Relaxed surfaces of Ra4Ta4O11 (P4/mmm)

Miller indices refer to the conventional cell with roughly a = 5.8 Å, c = 8.3 Å. A slab's termination, or an adsorbate's site, needn't be the most stable one. Unless it was free, the lattice is the bulk crystal's, which may come from another functional.

A (102) slab (44 O, 16 Ra and 16 Ta atoms), relaxed in r2SCAN with the first 28 atoms held:
76
Lattice="5.8255 0 0 0 14.3361 0 0 0 28.6854" pbc="T T F"
O 1.457 2.529 12.222
O 4.368 2.529 12.222
O 1.457 9.708 12.238
O 4.368 9.708 12.238
Ta 0 1.34 13.065
Ra 0 4.934 13.079
Ta 0 8.528 13.094
Ra 0 12.102 13.079
O 2.913 12.102 13.079
O 1.457 0.16 13.92
O 4.368 0.16 13.92
O 1.457 7.339 13.937
O 4.368 7.339 13.937
Ta 2.913 13.299 14.749
O 0 2.567 14.777
Ra 2.913 2.567 14.777
Ta 2.913 6.171 14.804
O 0 9.735 14.777
Ra 2.913 9.735 14.777
O 1.457 4.974 15.633
O 4.368 4.974 15.633
O 1.457 12.13 15.617
O 4.368 12.13 15.617
Ra 0 0.2 16.474
Ta 0 3.794 16.488
Ra 0 7.368 16.474
O 2.913 7.368 16.474
Ta 0 10.942 16.46
O 2.913 2.64 7.271
Ra 2.913 5.213 7.697
Ra 2.913 12.405 7.727
O 0 12.419 8.004
O 0 5.193 8.067
Ta 2.913 1.702 8.845
Ta 2.913 8.763 8.984
O 1.465 0.283 9.056
O 4.361 0.283 9.056
O 1.437 7.458 9.066
O 4.389 7.458 9.066
Ra 0 9.893 9.326
Ra 0 2.674 9.373
Ta 0 13.321 9.624
Ta 0 6.132 9.676
O 1.431 12.099 10.415
O 4.394 12.099 10.415
O 1.431 4.918 10.452
O 4.394 4.918 10.452
Ta 2.913 3.443 11.015
Ta 2.913 10.621 11.044
O 0 0.129 11.511
O 0 7.277 11.52
Ra 2.913 14.287 11.51
Ra 2.913 7.1 11.571
O 1.453 2.663 17.328
O 4.372 2.663 17.328
O 1.436 9.805 17.303
O 4.389 9.805 17.303
O 0 5.108 18.075
O 0 12.269 18.051
Ta 2.913 8.506 18.2
Ra 2.913 12.104 18.327
Ta 2.913 1.447 18.376
Ra 2.913 4.968 18.397
O 1.448 0.327 18.911
O 4.377 0.327 18.911
O 1.446 7.554 19.005
O 4.38 7.554 19.005
O 2.913 2.592 19.796
Ta 0 6.079 19.811
Ta 0 13.209 19.794
Ra 0 9.815 20.177
Ra 0 2.697 20.357
O 1.352 12.259 20.526
O 4.473 12.259 20.526
O 1.346 5.146 20.583
O 4.48 5.146 20.583

A (103) slab (55 O, 20 Ra and 20 Ta atoms), relaxed in r2SCAN with the first 31 atoms held:
95
Lattice="5.8255 0 0 0 19.3702 0 0 0 28.5" pbc="T T F"
Ta 2.913 1.86 12.335
Ta 0 11.568 12.382
O 1.457 0.558 12.985
O 4.368 0.558 12.985
O 0 5.404 12.994
Ra 2.913 5.404 12.994
O 1.457 10.25 13.003
O 4.368 10.25 13.003
Ra 0 15.089 12.994
O 2.913 15.089 12.994
Ta 0 18.61 13.606
Ta 2.913 8.947 13.653
Ra 0 2.776 14.25
O 0 12.461 14.25
Ra 2.913 12.461 14.25
O 1.457 17.298 14.241
O 4.368 17.298 14.241
O 1.457 7.623 14.258
O 4.368 7.623 14.258
Ta 2.913 15.975 14.847
Ta 0 6.312 14.894
O 0 0.148 15.506
Ra 2.913 0.148 15.506
O 1.457 4.994 15.515
O 4.368 4.994 15.515
Ra 0 9.833 15.506
O 2.913 9.833 15.506
O 1.457 14.672 15.497
O 4.368 14.672 15.497
Ta 0 13.354 16.118
Ta 2.913 3.691 16.165
O 2.923 1.265 7.545
Ra 5.822 6.438 7.764
Ra 2.911 15.921 7.849
O 2.909 6.076 8.102
O 1.366 10.939 8.094
O 4.457 10.942 8.094
O 0.003 15.829 8.146
Ta 5.823 9.886 8.611
Ta 2.919 19.244 8.692
Ra 2.913 3.539 9.008
Ra 0 13.223 8.989
O 4.411 18.101 9.243
O 1.461 8.278 9.335
O 4.359 8.277 9.333
O 1.423 18.099 9.254
O 0.002 3.632 9.356
Ta 2.91 7.092 9.691
Ta 0.003 16.761 9.816
Ra 2.91 10.702 10.294
O 2.907 0.874 10.47
Ra 0.001 0.976 10.469
O 1.452 5.76 10.5
O 4.371 5.757 10.495
O 1.472 15.508 10.504
O 4.354 15.51 10.502
O 5.819 10.533 10.574
Ta 0 4.493 11.05
Ta 2.912 14.212 11.133
O 1.465 3.181 11.718
O 4.363 3.181 11.721
Ra 5.822 8.012 11.742
O 1.449 12.873 11.708
O 4.377 12.873 11.708
Ra 2.913 17.689 11.791
O 5.824 17.71 11.75
Ra 2.89 7.22 16.729
Ra 0.002 17.014 16.672
O 1.493 2.396 16.768
O 4.366 2.402 16.801
O 0.039 7.273 16.765
O 1.448 12.077 16.806
O 4.371 12.07 16.806
Ta 2.884 10.706 17.432
Ta 0.014 1.122 17.507
O 1.442 9.504 18.004
O 4.375 9.476 18.024
Ra 2.914 14.318 17.966
O 0 14.392 18.047
O 1.505 19.166 18.064
O 4.34 19.192 18.082
Ra 5.785 4.69 18.194
Ta 5.76 8.168 18.716
Ta 2.92 18.017 18.82
O 0.057 2.068 19.114
O 1.554 16.585 19.342
O 4.286 16.587 19.335
O 1.536 7.066 19.415
Ra 2.988 2.198 19.537
Ra 5.791 11.651 19.519
Ta 0.006 15.495 19.648
Ta 3.299 6.678 20.119
O 3.708 4.927 20.298
O 4.745 7.921 20.338
O 5.824 14.195 20.876

A (001) slab (22 O, 8 Ra and 8 Ta atoms), relaxed in r2SCAN with the first 19 atoms held:
38
Lattice="5.8255 0 0 0 5.8255 0 0 0 30.5287" pbc="T T F"
O 0 0 12.137
Ra 2.913 0 12.137
Ra 0 2.913 12.137
O 2.913 2.913 12.137
Ta 0 0 14.208
O 1.457 1.457 14.215
O 4.368 1.457 14.215
Ta 2.913 2.913 14.191
O 1.457 4.368 14.215
O 4.368 4.368 14.215
O 0 0 16.313
Ra 2.913 0 16.313
Ra 0 2.913 16.313
Ta 0 0 18.419
O 1.457 1.457 18.412
O 4.368 1.457 18.412
Ta 2.913 2.913 18.436
O 1.457 4.368 18.412
O 4.368 4.368 18.412
Ra 2.913 0 7.898
Ra 0 2.913 7.898
O 0 0 8.058
Ta 0 0 10.024
O 1.456 1.456 10.029
O 4.369 1.456 10.029
O 1.456 4.369 10.029
O 4.369 4.369 10.029
Ta 2.913 2.913 10.077
O 0 0 20.505
Ra 2.913 0 20.537
Ra 0 2.913 20.537
O 2.913 2.913 20.522
Ta 0 0 22.448
Ta 2.913 2.913 22.466
O 1.455 1.455 22.553
O 4.37 1.455 22.553
O 1.455 4.37 22.553
O 4.37 4.37 22.553

A (101) slab (33 O, 12 Ra and 12 Ta atoms), relaxed in r2SCAN with the first 21 atoms held:
57
Lattice="5.8255 0 0 0 10.1841 0 0 0 30.2844" pbc="T T F"
Ta 0 8.551 12.738
Ta 2.913 3.501 12.768
O 0 0.094 13.943
Ra 2.913 0.094 13.943
O 1.457 2.648 13.948
O 4.368 2.648 13.948
Ra 0 5.186 13.943
O 2.913 5.186 13.943
O 1.457 7.723 13.938
O 4.368 7.723 13.938
Ta 0 1.821 15.147
Ta 2.913 6.871 15.118
O 1.457 0.981 16.339
O 4.368 0.981 16.339
O 0 3.52 16.332
Ra 2.913 3.52 16.332
O 1.457 6.058 16.326
O 4.368 6.058 16.326
Ra 0 8.612 16.332
Ta 2.913 0.168 17.546
Ta 0 5.218 17.517
Ta 0 1.721 8.487
Ra 2.913 3.879 8.808
Ra 0 8.193 8.762
O 1.505 0.802 9.028
O 4.32 0.802 9.028
O 0 3.494 9.061
O 2.913 8.598 9.201
O 1.377 5.928 9.314
O 4.449 5.928 9.314
Ta 2.913 10.063 10.283
Ta 0 5.205 10.395
Ra 2.913 6.841 11.463
O 1.469 9.414 11.504
O 4.357 9.414 11.504
O 1.46 4.266 11.574
O 4.365 4.266 11.574
O 0 6.855 11.565
Ra 0 1.76 11.7
Ra 2.913 7.003 18.487
O 2.913 1.662 18.649
O 1.467 4.509 18.63
O 4.359 4.509 18.63
O 0 6.964 18.552
O 1.476 9.413 18.658
O 4.35 9.413 18.658
Ra 0 2.003 18.998
Ta 0 8.6 19.917
Ta 2.913 4.091 20.249
O 0 10.145 20.926
O 1.553 2.999 21
O 4.273 2.999 21
O 1.393 7.608 20.987
O 4.432 7.608 20.987
Ra 2.913 0.643 21.292
Ta 2.913 6.586 21.557
Ra 0 4.941 22.074

A (201) slab (44 O, 16 Ra and 16 Ta atoms), relaxed in r2SCAN with the first 25 atoms held:
76
Lattice="5.8255 0 0 0 17.6935 0 0 0 26.9367" pbc="T T F"
Ta 0 0.037 12.084
O 1.457 4.487 12.092
O 4.368 4.487 12.092
Ta 2.913 8.868 12.078
O 1.457 13.333 12.094
O 4.368 13.333 12.094
O 0 2.026 12.777
Ra 2.913 2.026 12.777
Ra 0 10.873 12.777
Ta 0 4.014 13.471
O 1.457 8.412 13.461
O 4.368 8.412 13.461
Ta 2.913 12.877 13.476
O 1.457 17.258 13.463
O 4.368 17.258 13.463
O 0 5.97 14.152
Ra 2.913 5.97 14.152
Ra 0 14.816 14.152
O 2.913 14.816 14.152
O 1.457 3.527 14.844
O 4.368 3.527 14.844
Ta 0 7.925 14.834
O 1.457 12.375 14.842
O 4.368 12.375 14.842
Ta 2.913 16.756 14.829
Ra 5.696 16.329 8.046
O 4.421 10.375 8.106
O 4.555 1.187 8.228
Ra 2.794 8.301 8.242
O 2.221 17.29 8.231
Ta 5.782 6.134 8.462
O 5.794 7.982 8.598
Ta 3.106 0.811 9.268
O 4.305 5.296 9.265
O 1.495 5.432 9.274
Ta 5.685 10.067 9.382
O 1.335 14.352 9.453
O 4.428 14.355 9.469
Ra 2.884 12.123 9.66
Ra 0.106 2.844 9.823
O 0.037 11.867 10.042
Ta 2.932 4.999 10.745
Ta 5.804 13.901 10.657
O 1.409 0.517 10.784
O 4.444 9.247 10.757
O 1.521 9.399 10.752
O 4.312 0.515 10.856
Ra 2.876 15.74 11.279
O 2.893 6.896 11.385
O 5.807 15.782 11.448
Ra 0.025 6.982 11.535
Ra 2.927 9.952 15.261
O 0.004 9.952 15.387
Ra 5.8 1.155 15.709
O 1.519 7.585 16.056
O 1.364 16.279 16.089
O 4.438 7.542 16.197
Ta 0.025 11.807 16.233
O 4.225 16.234 16.162
Ta 2.918 3.241 16.38
O 2.929 5.053 16.832
O 0.009 13.768 16.908
Ra 2.986 13.698 17.149
Ra 0.048 5.028 17.347
O 1.545 2.55 17.446
O 4.275 2.553 17.456
O 1.452 11.204 17.499
Ta 2.777 7.601 17.624
O 4.434 11.174 17.563
Ta 0.243 15.763 17.576
Ta 2.924 10.236 18.352
O 5.425 17.296 18.372
Ra 2.895 0.399 18.525
O 1.643 15.43 18.691
O 1.558 6.86 18.812
Ra 0.191 9.001 19.445

A (113) slab (55 O, 20 Ra and 20 Ta atoms), relaxed in r2SCAN with the first 32 atoms held:
95
Lattice="8.2385 0 0 4.1192 14.9162 0 0 0 27.4916" pbc="T T F"
O 4.119 1.265 12.006
O 8.238 1.265 12.006
Ra 6.179 8.724 12.006
Ra 10.298 8.724 12.006
O 4.119 4.137 12.574
O 8.238 4.135 12.575
Ta 4.119 11.609 12.597
O 6.18 11.605 12.591
Ta 8.238 11.619 12.611
O 10.297 11.605 12.591
O 8.238 7.017 13.159
Ra 6.179 14.475 13.159
Ra 10.298 14.475 13.159
O 2.058 2.429 13.728
Ta 4.119 2.425 13.722
O 6.18 2.429 13.728
Ta 8.238 2.416 13.708
O 4.119 9.898 13.745
O 8.238 9.9 13.744
Ra 2.06 5.311 14.313
Ra 6.179 5.311 14.313
O 4.119 12.769 14.313
O 8.238 12.769 14.313
O 4.119 0.722 14.882
O 8.238 0.724 14.881
Ta 4.119 8.206 14.918
O 6.177 8.192 14.898
Ta 8.238 8.197 14.904
O 10.299 8.192 14.898
O 4.119 3.605 15.466
Ra 6.179 11.063 15.466
Ra 10.298 11.063 15.466
O 4.119 10.784 7.997
Ra 2.087 6.481 8.361
Ra 6.151 6.481 8.361
O 8.238 13.766 8.747
Ta 4.119 9.363 9.106
O 8.238 1.578 9.194
Ta 8.239 9.123 9.246
O 6.23 9.222 9.152
O 10.247 9.221 9.152
O 4.119 1.691 9.276
Ra 6.148 12.234 9.311
Ra 10.329 12.234 9.311
O 4.119 4.84 9.71
O 8.239 4.872 9.771
Ta 4.119 0.077 10.128
Ta 8.239 0.168 10.329
O 8.238 7.553 10.323
O 4.119 7.528 10.382
O 6.17 14.914 10.362
O 10.307 14.914 10.362
Ra 2.077 2.931 10.508
Ra 6.161 2.931 10.508
O 4.119 10.374 10.931
Ta 4.119 5.806 11.323
Ta 8.238 5.777 11.428
O 2.077 5.852 11.425
O 6.161 5.852 11.425
O 4.119 13.235 11.479
O 8.238 13.174 11.461
O 4.119 6.454 15.967
O 8.238 6.525 16.087
Ta 4.119 13.984 16.167
O 6.148 14.024 16.247
O 10.329 14.024 16.247
Ra 2.028 2.038 16.432
Ra 6.21 2.038 16.432
O 8.239 9.427 16.516
Ta 8.238 14.141 16.477
O 4.119 9.196 16.746
O 2.032 4.778 17.14
O 6.206 4.778 17.14
O 4.121 12.147 17.081
Ta 4.119 4.746 17.3
O 8.238 12.322 17.346
Ta 8.238 4.814 17.387
Ta 4.118 10.625 18.144
O 4.119 2.985 18.166
O 8.238 3.014 18.186
Ra 6.188 7.526 18.246
Ra 10.288 7.526 18.245
O 6.144 10.517 18.25
Ta 8.237 10.395 18.255
O 10.334 10.517 18.25
O 4.119 14.242 18.339
Ta 4.119 1.009 18.721
O 4.119 5.919 18.711
O 8.238 5.912 18.817
Ta 8.238 1.122 18.894
O 2.053 1.009 18.997
O 6.184 1.009 18.997
O 8.239 9.025 19.434
Ra 6.261 13.161 19.547
Ra 10.214 13.161 19.548

A (001) slab (44 O, 16 Ra and 16 Ta atoms), relaxed in r2SCAN:
76
Lattice="5.8255 0 0 0 11.6509 0 0 0 32.627" pbc="T T F"
Ra 2.913 0.055 7.87
Ra 0 8.469 7.929
O 2.913 8.936 8.04
O 0 11.48 8.083
Ta 0 0.036 9.929
Ta 2.913 2.954 9.866
Ta 2.913 8.663 9.9
O 1.492 1.451 9.986
O 4.333 1.451 9.986
O 1.461 4.34 9.972
O 4.364 4.34 9.972
Ta 0 5.632 10.071
O 1.485 7.341 10.073
O 4.34 7.341 10.073
O 1.458 10.208 10.067
O 4.367 10.208 10.067
O 0 0.046 12.135
Ra 0 2.882 12.091
Ra 2.913 5.828 12.089
O 0 5.91 12.105
Ra 0 8.767 12.099
Ra 2.913 11.638 12.107
Ta 0 0.012 14.247
O 1.457 1.469 14.244
O 4.369 1.469 14.244
O 1.462 4.372 14.203
O 4.364 4.372 14.203
Ta 0 5.844 14.216
O 1.463 7.296 14.225
O 4.362 7.296 14.225
Ta 2.913 8.747 14.234
O 1.455 10.211 14.233
O 4.371 10.211 14.233
Ta 2.913 2.922 14.301
O 0 0.006 16.324
Ra 2.913 0.011 16.326
Ra 0 2.926 16.323
O 2.913 2.926 16.309
O 0 5.832 16.303
Ra 2.913 5.836 16.301
Ra 0 8.751 16.303
O 2.913 8.752 16.318
Ta 2.913 8.748 18.326
Ta 0 0.018 18.411
O 1.463 1.47 18.402
O 4.362 1.47 18.402
Ta 2.913 2.921 18.393
O 1.455 4.385 18.393
O 4.371 4.385 18.393
Ta 0 5.838 18.38
O 1.457 7.295 18.383
O 4.369 7.295 18.383
O 1.462 10.198 18.424
O 4.364 10.198 18.424
Ra 2.913 0.002 20.538
O 0 0.085 20.522
Ra 0 2.942 20.528
Ra 2.913 5.812 20.52
O 0 5.872 20.492
Ra 0 8.708 20.536
O 1.485 1.515 22.554
O 4.34 1.515 22.554
O 1.458 4.383 22.56
O 4.367 4.383 22.56
O 1.492 7.276 22.641
O 4.333 7.276 22.641
Ta 0 11.458 22.556
Ta 2.913 2.837 22.727
Ta 0 5.861 22.697
O 1.461 10.165 22.655
O 4.364 10.165 22.655
Ta 2.913 8.78 22.761
O 0 5.655 24.544
O 2.913 3.11 24.587
Ra 0 2.644 24.698
Ra 2.913 5.88 24.757
